Relaxed structures from a DFT study of interstitial He at the coherent twin boundary on (112) in Nb (Im-3m)

They can include metastable forms and reference structures, such as a clean host or a free molecule. Learned potentials proposed many of the starting structures, and made any amorphous part.

A guest at one site (HeNb156), relaxed in r2SCAN with the slip held:
157
Lattice="0 -9.3442 0 8.5832 4.6721 0 0 0 35.1298" pbc="T T T"
Nb 0.498 -7.015 0.636
Nb 3.358 -7.018 0.628
Nb 0.5 -2.34 0.636
Nb 3.362 -2.341 0.631
Nb 6.221 -2.341 0.636
Nb 6.219 2.331 0.635
Nb 2.419 -4.663 1.973
Nb 5.272 -4.661 1.976
Nb 8.126 -4.662 1.976
Nb 2.405 0.002 1.976
Nb 5.268 0.001 1.982
Nb 8.134 0.011 1.987
Nb 1.456 -6.997 3.328
Nb 4.308 -6.993 3.314
Nb 1.447 -2.306 3.32
Nb 4.316 -2.318 3.334
Nb 7.179 -2.321 3.348
Nb 7.163 2.363 3.32
Nb 0.49 -4.62 4.644
Nb 3.361 -4.638 4.667
Nb 6.216 -4.645 4.684
Nb 0.483 0.037 4.691
Nb 3.348 0.028 4.68
Nb 6.212 0.033 4.683
Nb 2.398 -6.978 6
Nb 2.365 -2.273 6.015
Nb 5.241 -2.291 6.035
Nb 8.104 -2.296 6.039
Nb 5.238 2.371 6.016
Nb 8.088 2.382 6.01
Nb 1.397 -4.524 7.238
Nb 4.317 -4.622 7.331
Nb 7.141 -4.633 7.362
Nb 1.421 0.046 7.371
Nb 4.311 0.028 7.351
Nb 7.161 0.033 7.357
Nb 0.448 -7.064 8.733
Nb 6.265 -2.323 8.745
Nb 3.607 -7.065 8.761
He 1.981 -5.688 8.759
Nb 0.608 -2.312 8.766
Nb 3.452 -2.302 8.76
Nb 6.373 2.348 8.759
Nb 4.871 -4.658 10.122
Nb 7.744 -4.654 10.123
Nb 2.018 0.038 10.12
Nb 4.893 0.018 10.131
Nb 7.719 0.023 10.158
Nb 1.971 -4.551 10.339
Nb 0.001 -6.984 11.53
Nb 2.869 -6.992 11.537
Nb 0 -2.302 11.544
Nb 2.864 -2.274 11.545
Nb 5.723 -2.319 11.52
Nb 5.719 2.361 11.52
Nb 6.671 -4.648 12.838
Nb 0.934 0.035 12.847
Nb 3.804 0.023 12.844
Nb 6.664 0.025 12.848
Nb 0.945 -4.625 12.898
Nb 3.828 -4.646 12.855
Nb 1.933 -6.998 14.202
Nb 1.927 -2.298 14.207
Nb 4.791 -2.318 14.196
Nb 7.644 -2.324 14.188
Nb 4.79 2.352 14.199
Nb 7.638 2.371 14.195
Nb 0.032 -4.655 15.535
Nb 5.743 -4.659 15.543
Nb 2.88 0.01 15.549
Nb 5.746 0.011 15.534
Nb 0.015 -9.325 15.554
Nb 2.893 -4.661 15.556
Nb 0.982 -7.005 16.895
Nb 3.842 -7.011 16.898
Nb 0.984 -2.328 16.896
Nb 3.844 -2.33 16.9
Nb 6.703 -2.33 16.892
Nb 6.703 2.339 16.894
Nb 1.931 -4.678 18.24
Nb 4.789 -4.678 18.244
Nb 7.649 -4.674 18.242
Nb 1.929 -0.004 18.243
Nb 4.794 -0.005 18.236
Nb 7.654 -0.002 18.236
Nb 0.016 -7.02 19.579
Nb 2.88 -7.024 19.585
Nb 0.016 -2.348 19.578
Nb 2.879 -2.349 19.585
Nb 5.741 -2.347 19.582
Nb 5.741 2.322 19.578
Nb 0.975 -4.692 20.928
Nb 3.836 -4.692 20.933
Nb 6.697 -4.69 20.932
Nb 0.976 -0.018 20.933
Nb 3.838 -0.019 20.933
Nb 6.699 -0.018 20.93
Nb 1.933 -7.031 22.284
Nb 1.933 -2.359 22.283
Nb 4.795 -2.359 22.284
Nb 7.656 -2.359 22.282
Nb 4.795 2.312 22.282
Nb 7.656 2.313 22.281
Nb 0.048 -4.697 23.622
Nb 2.909 -4.698 23.622
Nb 5.771 -4.697 23.624
Nb 0.049 -0.025 23.622
Nb 2.91 -0.025 23.623
Nb 5.771 -0.025 23.623
Nb 0.994 -7.035 24.944
Nb 3.856 -7.035 24.944
Nb 0.993 -2.363 24.944
Nb 3.855 -2.363 24.944
Nb 6.716 -2.361 24.943
Nb 6.716 2.309 24.942
Nb 1.838 -4.7 26.322
Nb 4.699 -4.699 26.323
Nb 7.56 -4.699 26.322
Nb 1.838 -0.028 26.321
Nb 4.699 -0.027 26.322
Nb 7.56 -0.027 26.322
Nb 0.409 -7.036 27.682
Nb 3.268 -7.036 27.682
Nb 0.407 -2.364 27.683
Nb 3.268 -2.364 27.681
Nb 6.129 -2.364 27.681
Nb 6.129 2.308 27.682
Nb 2.424 -4.701 29.06
Nb 5.285 -4.701 29.06
Nb 8.146 -4.701 29.06
Nb 2.424 -0.029 29.059
Nb 5.285 -0.029 29.06
Nb 8.145 -0.029 29.061
Nb 1.478 -7.037 30.381
Nb 1.478 -2.365 30.381
Nb 4.339 -2.364 30.379
Nb 7.2 -2.364 30.382
Nb 4.34 2.307 30.382
Nb 7.201 2.307 30.383
Nb 0.502 -4.7 31.723
Nb 3.363 -4.7 31.72
Nb 6.225 -4.699 31.721
Nb 0.502 -0.027 31.72
Nb 3.363 -0.027 31.721
Nb 6.225 -0.026 31.722
Nb 2.404 -7.033 33.07
Nb 2.403 -2.36 33.068
Nb 5.265 -2.358 33.069
Nb 8.126 -2.358 33.074
Nb 5.267 2.312 33.072
Nb 8.127 2.312 33.075
Nb 1.448 -4.689 34.423
Nb 4.309 -4.687 34.42
Nb 7.168 -4.685 34.42
Nb 1.445 -0.017 34.42
Nb 4.31 -0.019 34.423
Nb 7.171 -0.017 34.429

A guest at one site (HeNb156), relaxed in r2SCAN with the slip held:
157
Lattice="0 -9.3442 0 8.5832 4.6721 0 0 0 35.1298" pbc="T T T"
Nb 0.505 -7.019 0.649
Nb 3.369 -7.016 0.633
Nb 0.497 -2.349 0.637
Nb 3.361 -2.342 0.635
Nb 6.223 -2.344 0.637
Nb 6.22 2.323 0.636
Nb 2.414 -4.663 1.98
Nb 5.273 -4.667 1.97
Nb 8.129 -4.682 1.979
Nb 2.408 -0.012 1.971
Nb 5.272 -0.006 1.981
Nb 8.132 0 1.993
Nb 1.451 -7.017 3.317
Nb 1.438 -2.334 3.34
Nb 4.308 -2.321 3.334
Nb 7.176 -2.331 3.338
Nb 4.315 2.34 3.319
Nb 7.166 2.338 3.324
Nb 6.213 -4.651 4.678
Nb 0.483 -4.647 4.698
Nb 3.356 -4.636 4.66
Nb 0.48 0.003 4.678
Nb 3.345 -0.005 4.674
Nb 6.218 0.012 4.699
Nb 2.354 -7.071 5.924
Nb 2.364 -2.302 6.045
Nb 5.267 -2.287 6.034
Nb 8.114 -2.311 6.045
Nb 5.249 2.356 6.017
Nb 8.069 2.362 6.036
Nb 7.168 -4.632 7.366
Nb 1.297 -4.533 7.384
Nb 4.405 -4.54 7.355
Nb 1.416 0.016 7.369
Nb 4.287 0.021 7.381
Nb 7.12 0.04 7.392
He 2.848 -5.815 7.455
Nb 0.558 -7.008 8.791
Nb 0.552 -2.308 8.776
Nb 3.44 -2.313 8.769
Nb 6.313 -2.326 8.763
Nb 6.295 2.354 8.771
Nb 3.49 -7.082 8.887
Nb 4.868 -4.666 10.14
Nb 7.73 -4.669 10.139
Nb 7.741 0.016 10.142
Nb 1.999 -4.651 10.171
Nb 2.008 -0.007 10.151
Nb 4.883 -0.017 10.164
Nb 2.86 -7.01 11.546
Nb 2.852 -2.333 11.523
Nb 5.714 -2.338 11.523
Nb 8.577 -2.333 11.528
Nb 5.713 2.332 11.523
Nb 8.577 2.341 11.54
Nb 3.811 -4.665 12.843
Nb 6.666 -4.667 12.841
Nb 0.943 -4.664 12.853
Nb 0.942 0 12.852
Nb 3.808 -0.005 12.857
Nb 6.669 0.003 12.851
Nb 1.929 -7.007 14.187
Nb 1.922 -2.333 14.194
Nb 4.786 -2.332 14.19
Nb 7.646 -2.333 14.184
Nb 4.789 2.34 14.192
Nb 7.641 2.343 14.192
Nb 0.023 -4.667 15.536
Nb 2.884 -4.667 15.542
Nb 5.743 -4.664 15.539
Nb 0.02 0.006 15.541
Nb 2.884 0.002 15.544
Nb 5.746 0.003 15.544
Nb 0.98 -7.003 16.89
Nb 3.841 -7.003 16.891
Nb 0.979 -2.333 16.894
Nb 3.841 -2.332 16.893
Nb 6.703 -2.331 16.893
Nb 6.701 2.342 16.893
Nb 1.929 -4.668 18.235
Nb 4.79 -4.667 18.236
Nb 7.651 -4.666 18.234
Nb 1.93 0.004 18.235
Nb 4.791 0.004 18.235
Nb 7.652 0.004 18.235
Nb 0.018 -7.006 19.577
Nb 2.879 -7.006 19.577
Nb 0.018 -2.334 19.577
Nb 2.879 -2.334 19.579
Nb 5.741 -2.334 19.578
Nb 5.74 2.338 19.577
Nb 0.977 -4.673 20.928
Nb 3.838 -4.673 20.93
Nb 6.699 -4.672 20.929
Nb 0.977 -0.001 20.928
Nb 3.839 -0.001 20.929
Nb 6.699 0 20.929
Nb 1.936 -7.011 22.279
Nb 1.936 -2.339 22.28
Nb 4.798 -2.339 22.28
Nb 7.659 -2.339 22.28
Nb 4.797 2.333 22.279
Nb 7.658 2.333 22.28
Nb 0.051 -4.677 23.621
Nb 2.912 -4.677 23.62
Nb 5.773 -4.677 23.621
Nb 0.052 -0.005 23.62
Nb 2.912 -0.005 23.62
Nb 5.773 -0.005 23.62
Nb 0.997 -7.016 24.942
Nb 3.857 -7.015 24.941
Nb 0.996 -2.343 24.942
Nb 3.857 -2.343 24.942
Nb 6.719 -2.343 24.942
Nb 6.718 2.329 24.942
Nb 1.843 -4.682 26.32
Nb 4.704 -4.682 26.32
Nb 7.564 -4.682 26.321
Nb 1.842 -0.01 26.32
Nb 4.702 -0.01 26.32
Nb 7.565 -0.01 26.321
Nb 0.413 -7.02 27.682
Nb 3.274 -7.02 27.681
Nb 0.413 -2.349 27.682
Nb 3.274 -2.348 27.681
Nb 6.135 -2.349 27.681
Nb 6.135 2.323 27.681
Nb 2.429 -4.687 29.06
Nb 5.291 -4.687 29.059
Nb 8.152 -4.686 29.06
Nb 2.429 -0.013 29.06
Nb 5.29 -0.015 29.058
Nb 8.151 -0.015 29.06
Nb 1.483 -7.023 30.384
Nb 1.483 -2.352 30.381
Nb 4.344 -2.352 30.38
Nb 7.206 -2.353 30.381
Nb 4.345 2.321 30.38
Nb 7.206 2.32 30.382
Nb 0.507 -4.689 31.724
Nb 3.369 -4.688 31.722
Nb 6.232 -4.688 31.722
Nb 0.508 -0.015 31.724
Nb 3.367 -0.015 31.72
Nb 6.229 -0.017 31.721
Nb 2.409 -7.02 33.076
Nb 2.407 -2.352 33.073
Nb 5.272 -2.351 33.07
Nb 8.133 -2.351 33.074
Nb 5.272 2.32 33.07
Nb 8.13 2.317 33.071
Nb 1.451 -4.684 34.429
Nb 4.314 -4.681 34.421
Nb 7.176 -4.685 34.423
Nb 1.452 -0.014 34.425
Nb 4.312 -0.015 34.418
Nb 7.172 -0.016 34.425

A guest at one site (HeNb156), relaxed in r2SCAN with the slip held:
157
Lattice="0 -9.3442 0 8.5832 4.6721 0 0 0 35.1298" pbc="T T T"
Nb 0.497 -7.011 0.642
Nb 3.357 -7.006 0.637
Nb 0.495 -2.34 0.642
Nb 3.359 -2.335 0.637
Nb 6.22 -2.336 0.637
Nb 6.214 2.334 0.641
Nb 2.413 -4.668 1.985
Nb 5.271 -4.666 1.974
Nb 8.128 -4.676 1.979
Nb 2.407 -0.003 1.979
Nb 5.263 0 1.987
Nb 8.125 0 1.992
Nb 1.453 -7.013 3.331
Nb 1.446 -2.338 3.334
Nb 4.31 -2.333 3.333
Nb 7.174 -2.341 3.334
Nb 4.305 2.344 3.332
Nb 7.161 2.341 3.331
Nb 0.471 -4.665 4.674
Nb 3.362 -4.661 4.673
Nb 6.228 -4.664 4.684
Nb 0.488 -0.007 4.679
Nb 3.34 -0.001 4.683
Nb 6.199 0.008 4.691
Nb 2.373 -7.022 6.008
Nb 2.371 -2.331 6.027
Nb 5.26 -2.316 6.028
Nb 8.106 -2.332 6.034
Nb 8.081 2.338 6.029
Nb 5.235 2.35 6.036
Nb 1.327 -4.631 7.289
Nb 4.403 -4.619 7.294
Nb 7.175 -4.662 7.368
Nb 1.42 -0.008 7.36
Nb 4.287 -0.008 7.363
Nb 7.132 0.01 7.367
He 2.844 -5.204 8.468
Nb 3.499 -7.136 8.77
Nb 0.569 -7.017 8.76
Nb 0.607 -2.354 8.759
Nb 3.484 -2.309 8.759
Nb 6.324 -2.332 8.761
Nb 6.333 2.335 8.774
Nb 7.776 -4.674 10.125
Nb 2.016 -0.009 10.12
Nb 4.965 -4.659 10.159
Nb 4.886 -0.012 10.153
Nb 7.73 0 10.152
Nb 1.953 -4.624 10.253
Nb 0.005 -7.002 11.529
Nb 2.863 -6.999 11.509
Nb 0.001 -2.338 11.535
Nb 2.861 -2.328 11.524
Nb 5.73 -2.329 11.53
Nb 5.724 2.334 11.527
Nb 3.833 -4.663 12.849
Nb 6.683 -4.667 12.845
Nb 0.946 0.005 12.848
Nb 3.796 0.003 12.844
Nb 6.662 0.004 12.849
Nb 0.947 -4.663 12.869
Nb 1.934 -7.011 14.188
Nb 1.928 -2.33 14.193
Nb 4.788 -2.335 14.193
Nb 7.647 -2.341 14.192
Nb 4.787 2.34 14.188
Nb 7.64 2.345 14.196
Nb 0.026 -4.672 15.529
Nb 2.892 -4.672 15.543
Nb 5.743 -4.672 15.548
Nb 0.016 0.001 15.549
Nb 2.879 -0.001 15.542
Nb 5.741 -0.003 15.537
Nb 0.978 -7.009 16.891
Nb 3.839 -7.012 16.891
Nb 0.978 -2.338 16.892
Nb 3.84 -2.336 16.894
Nb 6.701 -2.335 16.897
Nb 6.699 2.33 16.896
Nb 1.927 -4.675 18.237
Nb 4.786 -4.675 18.24
Nb 7.647 -4.674 18.241
Nb 1.926 -0.001 18.237
Nb 4.788 -0.002 18.234
Nb 7.651 -0.003 18.237
Nb 0.015 -7.01 19.58
Nb 2.875 -7.012 19.58
Nb 0.015 -2.34 19.579
Nb 2.875 -2.338 19.579
Nb 5.737 -2.337 19.58
Nb 5.737 2.332 19.578
Nb 0.973 -4.675 20.929
Nb 3.833 -4.675 20.931
Nb 6.695 -4.675 20.932
Nb 0.973 -0.003 20.931
Nb 3.833 -0.003 20.93
Nb 6.695 -0.002 20.931
Nb 1.931 -7.011 22.282
Nb 1.931 -2.338 22.282
Nb 4.792 -2.338 22.282
Nb 7.654 -2.338 22.283
Nb 4.792 2.333 22.281
Nb 7.654 2.333 22.282
Nb 0.046 -4.674 23.624
Nb 2.908 -4.674 23.621
Nb 5.768 -4.675 23.622
Nb 0.046 -0.002 23.623
Nb 2.907 -0.003 23.622
Nb 5.768 -0.002 23.622
Nb 0.992 -7.01 24.945
Nb 3.853 -7.01 24.943
Nb 0.991 -2.338 24.944
Nb 3.852 -2.338 24.944
Nb 6.714 -2.337 24.944
Nb 6.714 2.334 24.943
Nb 1.838 -4.674 26.322
Nb 4.698 -4.674 26.323
Nb 7.558 -4.674 26.323
Nb 1.836 -0.002 26.322
Nb 4.698 -0.001 26.322
Nb 7.561 -0.002 26.324
Nb 0.409 -7.009 27.684
Nb 3.27 -7.01 27.683
Nb 0.409 -2.337 27.684
Nb 3.27 -2.337 27.683
Nb 6.13 -2.337 27.683
Nb 6.13 2.334 27.683
Nb 2.425 -4.673 29.061
Nb 5.287 -4.673 29.061
Nb 8.147 -4.673 29.062
Nb 2.425 -0.001 29.061
Nb 5.285 -0.001 29.061
Nb 8.146 -0.001 29.062
Nb 1.479 -7.009 30.384
Nb 1.479 -2.337 30.383
Nb 4.34 -2.336 30.383
Nb 7.201 -2.337 30.384
Nb 4.34 2.335 30.383
Nb 7.201 2.334 30.384
Nb 0.502 -4.673 31.724
Nb 3.364 -4.672 31.724
Nb 6.226 -4.673 31.724
Nb 0.502 -0.001 31.725
Nb 3.363 0 31.723
Nb 6.225 -0.001 31.725
Nb 2.404 -7.008 33.074
Nb 2.403 -2.337 33.074
Nb 5.267 -2.336 33.072
Nb 8.128 -2.336 33.074
Nb 5.266 2.334 33.074
Nb 8.127 2.332 33.075
Nb 1.444 -4.672 34.428
Nb 4.307 -4.671 34.423
Nb 7.169 -4.674 34.423
Nb 1.445 -0.002 34.426
Nb 4.307 0 34.426
Nb 7.168 -0.002 34.429

A guest at one site (HeNb156), relaxed in r2SCAN with the slip held:
157
Lattice="0 -9.3442 0 8.5832 4.6721 0 0 0 35.1298" pbc="T T T"
Nb 0.499 -6.987 0.608
Nb 3.369 -7 0.616
Nb 0.484 -2.324 0.633
Nb 3.352 -2.344 0.633
Nb 6.223 -2.332 0.638
Nb 6.218 2.347 0.625
Nb 2.424 -0.028 1.944
Nb 5.275 -4.671 1.992
Nb 8.128 -4.679 1.987
Nb 2.397 -4.647 1.968
Nb 5.273 -0.009 1.966
Nb 8.118 0.01 1.96
Nb 1.422 -6.92 3.217
Nb 1.435 -2.355 3.348
Nb 7.186 -2.353 3.339
Nb 4.33 2.333 3.32
Nb 7.148 2.323 3.337
Nb 4.344 -2.373 3.351
He 1.918 -8.256 4.67
Nb 0.48 -4.682 4.692
Nb 3.363 -4.684 4.722
Nb 6.187 -4.715 4.725
Nb 0.358 -0.129 4.721
Nb 3.491 -0.13 4.693
Nb 6.24 -0.039 4.693
Nb 2.391 -2.363 6.063
Nb 5.265 -2.36 6.072
Nb 8.086 -2.348 6.082
Nb 5.222 2.312 6.07
Nb 8.065 2.293 6.064
Nb 2.4 -6.939 6.165
Nb 1.44 -4.663 7.407
Nb 4.3 -4.678 7.419
Nb 7.151 -4.692 7.409
Nb 1.418 -0.039 7.418
Nb 4.297 -0.019 7.391
Nb 7.153 -0.007 7.39
Nb 0.579 -7.015 8.788
Nb 3.437 -7.003 8.8
Nb 0.597 -2.355 8.779
Nb 3.464 -2.338 8.776
Nb 6.326 -2.338 8.785
Nb 6.307 2.324 8.778
Nb 4.891 -4.676 10.15
Nb 7.747 -4.688 10.147
Nb 2.025 -0.014 10.143
Nb 4.891 -0.005 10.135
Nb 7.755 -0.003 10.144
Nb 2.036 -4.674 10.152
Nb 0.012 -7.015 11.523
Nb 2.87 -7.018 11.532
Nb 0.008 -2.344 11.525
Nb 2.872 -2.342 11.524
Nb 5.733 -2.341 11.523
Nb 5.728 2.325 11.521
Nb 6.671 -4.682 12.846
Nb 0.948 -0.012 12.844
Nb 3.813 -0.012 12.842
Nb 6.674 -0.008 12.844
Nb 0.953 -4.677 12.851
Nb 3.813 -4.678 12.85
Nb 1.925 -7.016 14.186
Nb 1.926 -2.341 14.19
Nb 4.787 -2.342 14.188
Nb 7.647 -2.343 14.186
Nb 4.787 2.326 14.187
Nb 7.647 2.328 14.188
Nb 0.021 -4.677 15.539
Nb 2.883 -4.677 15.539
Nb 5.744 -4.677 15.537
Nb 0.021 -0.007 15.537
Nb 2.881 -0.006 15.538
Nb 5.743 -0.006 15.537
Nb 0.979 -7.012 16.887
Nb 3.84 -7.012 16.889
Nb 0.978 -2.34 16.89
Nb 3.839 -2.339 16.89
Nb 6.701 -2.339 16.888
Nb 6.7 2.333 16.888
Nb 1.927 -4.673 18.231
Nb 4.788 -4.673 18.231
Nb 7.648 -4.673 18.231
Nb 1.926 -0.001 18.231
Nb 4.787 -0.001 18.231
Nb 7.648 -0.001 18.23
Nb 0.013 -7.006 19.573
Nb 2.874 -7.007 19.573
Nb 0.013 -2.334 19.574
Nb 2.875 -2.334 19.574
Nb 5.736 -2.334 19.573
Nb 5.735 2.338 19.574
Nb 0.971 -4.668 20.925
Nb 3.832 -4.668 20.925
Nb 6.694 -4.668 20.925
Nb 0.971 0.004 20.925
Nb 3.832 0.004 20.925
Nb 6.694 0.004 20.925
Nb 1.929 -7.002 22.275
Nb 1.93 -2.33 22.275
Nb 4.791 -2.33 22.275
Nb 7.652 -2.33 22.274
Nb 4.791 2.342 22.275
Nb 7.652 2.342 22.275
Nb 0.044 -4.664 23.615
Nb 2.906 -4.664 23.615
Nb 5.767 -4.664 23.615
Nb 0.044 0.008 23.615
Nb 2.906 0.008 23.615
Nb 5.766 0.008 23.615
Nb 0.99 -6.998 24.937
Nb 3.851 -6.998 24.936
Nb 0.99 -2.327 24.936
Nb 3.851 -2.326 24.936
Nb 6.712 -2.326 24.936
Nb 6.712 2.346 24.937
Nb 1.836 -4.662 26.314
Nb 4.696 -4.66 26.314
Nb 7.558 -4.661 26.314
Nb 1.836 0.012 26.315
Nb 4.697 0.012 26.315
Nb 7.559 0.011 26.315
Nb 0.407 -6.996 27.677
Nb 3.269 -6.996 27.674
Nb 0.408 -2.323 27.674
Nb 3.268 -2.323 27.674
Nb 6.13 -2.322 27.675
Nb 6.13 2.35 27.674
Nb 2.423 -4.658 29.05
Nb 5.285 -4.655 29.051
Nb 8.146 -4.656 29.053
Nb 2.424 0.014 29.051
Nb 5.286 0.014 29.052
Nb 8.145 0.013 29.053
Nb 1.481 -6.994 30.376
Nb 1.477 -2.32 30.372
Nb 4.342 -2.321 30.372
Nb 7.204 -2.321 30.376
Nb 4.341 2.353 30.371
Nb 7.2 2.356 30.371
Nb 0.505 -4.657 31.714
Nb 3.365 -4.655 31.71
Nb 6.225 -4.653 31.715
Nb 0.506 0.014 31.718
Nb 3.368 0.01 31.711
Nb 6.227 0.014 31.713
Nb 2.416 -6.995 33.063
Nb 2.403 -2.327 33.062
Nb 5.268 -2.326 33.067
Nb 8.135 -2.32 33.077
Nb 5.266 2.355 33.063
Nb 8.124 2.355 33.062
Nb 1.443 -4.652 34.408
Nb 4.308 -4.658 34.417
Nb 7.17 -4.662 34.43
Nb 1.455 -0.001 34.412
Nb 4.311 0.002 34.404
Nb 7.165 0.019 34.413

A guest at one site (HeNb156), relaxed in r2SCAN with the slip held:
157
Lattice="0 -9.3442 0 8.5832 4.6721 0 0 0 35.1298" pbc="T T T"
Nb 0.472 -6.922 0.531
Nb 3.39 -7.003 0.616
Nb 3.398 -2.377 0.642
Nb 0.487 -2.349 0.649
Nb 6.242 -2.349 0.64
Nb 6.205 2.331 0.64
He 1.058 -8.227 2.01
Nb 8.015 -4.784 2.017
Nb 2.425 -4.68 2.019
Nb 5.255 -4.704 2.021
Nb 2.572 -0.137 1.98
Nb 5.31 -0.035 1.985
Nb 8.122 -0.004 1.99
Nb 1.469 -2.354 3.366
Nb 4.338 -2.351 3.374
Nb 7.166 -2.342 3.385
Nb 4.307 2.322 3.367
Nb 7.149 2.31 3.366
Nb 1.486 -6.918 3.492
Nb 3.371 -4.665 4.749
Nb 6.222 -4.681 4.743
Nb 0.503 -4.649 4.747
Nb 3.369 -0.011 4.725
Nb 6.216 -0.001 4.723
Nb 0.492 -0.024 4.758
Nb 2.386 -6.994 6.095
Nb 2.395 -2.332 6.074
Nb 5.247 -2.335 6.081
Nb 8.101 -2.332 6.089
Nb 5.243 2.335 6.07
Nb 8.109 2.327 6.079
Nb 1.437 -4.661 7.41
Nb 4.302 -4.663 7.402
Nb 7.156 -4.678 7.409
Nb 1.429 -0.011 7.402
Nb 4.297 -0.003 7.389
Nb 7.157 0.003 7.402
Nb 0.585 -7.008 8.782
Nb 3.446 -7.004 8.766
Nb 0.588 -2.337 8.783
Nb 3.454 -2.331 8.782
Nb 6.314 -2.332 8.779
Nb 6.307 2.335 8.777
Nb 2.023 -4.673 10.143
Nb 4.882 -4.671 10.138
Nb 7.743 -4.675 10.14
Nb 2.02 -0.001 10.138
Nb 4.882 0.001 10.135
Nb 7.746 0 10.143
Nb 0.007 -7.011 11.518
Nb 2.867 -7.012 11.514
Nb 0.005 -2.337 11.523
Nb 2.866 -2.335 11.519
Nb 5.727 -2.335 11.517
Nb 5.727 2.333 11.518
Nb 0.952 -4.675 12.842
Nb 3.811 -4.675 12.838
Nb 6.671 -4.674 12.839
Nb 0.95 -0.002 12.839
Nb 3.811 -0.001 12.837
Nb 6.674 -0.002 12.839
Nb 1.926 -7.011 14.179
Nb 1.928 -2.338 14.18
Nb 4.788 -2.338 14.179
Nb 7.647 -2.339 14.18
Nb 4.787 2.333 14.178
Nb 7.648 2.334 14.18
Nb 0.024 -4.675 15.53
Nb 2.886 -4.675 15.53
Nb 5.746 -4.675 15.529
Nb 0.024 -0.003 15.53
Nb 2.884 -0.002 15.529
Nb 5.745 -0.003 15.528
Nb 0.981 -7.011 16.881
Nb 3.843 -7.011 16.88
Nb 0.983 -2.339 16.881
Nb 3.843 -2.338 16.881
Nb 6.704 -2.339 16.881
Nb 6.704 2.333 16.88
Nb 1.93 -4.674 18.223
Nb 4.791 -4.674 18.223
Nb 7.652 -4.674 18.224
Nb 1.93 -0.002 18.224
Nb 4.791 -0.002 18.223
Nb 7.652 -0.002 18.222
Nb 0.017 -7.009 19.566
Nb 2.878 -7.008 19.565
Nb 0.017 -2.337 19.565
Nb 2.878 -2.336 19.566
Nb 5.739 -2.336 19.566
Nb 5.739 2.335 19.565
Nb 0.974 -4.672 20.916
Nb 3.835 -4.672 20.916
Nb 6.696 -4.672 20.917
Nb 0.974 0.001 20.917
Nb 3.835 0.001 20.916
Nb 6.696 0 20.916
Nb 1.931 -7.007 22.266
Nb 1.931 -2.334 22.267
Nb 4.793 -2.334 22.267
Nb 7.653 -2.335 22.268
Nb 4.792 2.337 22.266
Nb 7.653 2.337 22.267
Nb 0.045 -4.669 23.608
Nb 2.906 -4.67 23.606
Nb 5.766 -4.67 23.607
Nb 0.044 0.002 23.609
Nb 2.905 0.003 23.607
Nb 5.767 0.002 23.608
Nb 0.988 -7.005 24.93
Nb 3.849 -7.005 24.929
Nb 0.989 -2.331 24.929
Nb 3.85 -2.331 24.928
Nb 6.711 -2.332 24.931
Nb 6.711 2.34 24.929
Nb 1.831 -4.666 26.303
Nb 4.691 -4.666 26.305
Nb 7.553 -4.666 26.308
Nb 1.832 0.005 26.307
Nb 4.694 0.006 26.307
Nb 7.555 0.005 26.309
Nb 0.395 -7.003 27.669
Nb 3.256 -7 27.665
Nb 0.396 -2.328 27.668
Nb 3.259 -2.329 27.664
Nb 6.12 -2.328 27.667
Nb 6.118 2.347 27.665
Nb 2.413 -4.661 29.042
Nb 5.275 -4.66 29.044
Nb 8.137 -4.663 29.05
Nb 2.417 0.006 29.043
Nb 5.279 0.01 29.044
Nb 8.137 0.01 29.048
Nb 1.476 -6.997 30.367
Nb 1.468 -2.329 30.366
Nb 4.331 -2.329 30.365
Nb 7.196 -2.325 30.378
Nb 4.329 2.353 30.364
Nb 7.188 2.352 30.368
Nb 0.492 -4.656 31.702
Nb 3.356 -4.66 31.708
Nb 6.217 -4.664 31.722
Nb 0.502 0 31.707
Nb 3.36 0.002 31.696
Nb 6.213 0.017 31.705
Nb 2.41 -7.001 33.05
Nb 8.127 -2.318 33.043
Nb 2.394 -2.343 33.059
Nb 5.266 -2.332 33.064
Nb 5.261 2.349 33.054
Nb 8.111 2.349 33.067
Nb 4.313 -4.666 34.43
Nb 7.168 -4.675 34.432
Nb 1.43 -4.65 34.409
Nb 1.463 -0.024 34.384
Nb 4.313 -0.006 34.401
Nb 7.156 0.01 34.398
